Relaxed crystal structures

Mg14ZnVO16 (P4/mmm), relaxed in r2SCAN+U:
{"group": "P4/mmm", "cell": {"a": 8.436, "c": 4.22}, "sites": [["Mg", "2e", 0, 0.5, 0.5], ["Mg", "4k", 0.2494, 0.2494, 0.5], ["Mg", "4l", 0.2499, 0, 0], ["Mg", "4n", 0.249, 0.5, 0], ["Zn", "1b", 0, 0, 0.5], ["V", "1d", 0.5, 0.5, 0.5], ["O", "1a", 0, 0, 0], ["O", "1c", 0.5, 0.5, 0], ["O", "2f", 0, 0.5, 0], ["O", "4j", 0.2499, 0.2499, 0], ["O", "4m", 0.2525, 0, 0.5], ["O", "4o", 0.2454, 0.5, 0.5]]}

CuMnVO4 (Cmcm), relaxed in HSE06:
{"group": "Cmcm", "cell": {"a": 5.819, "b": 8.795, "c": 6.394}, "sites": [["Cu", "4c", 0, 0.3225, 0.25], ["Mn", "4a", 0, 0, 0], ["V", "4c", 0, 0.642, 0.25], ["O", "8f", 0, 0.2455, 0.5368], ["O", "8g", 0.2437, 0.5266, 0.25]]}
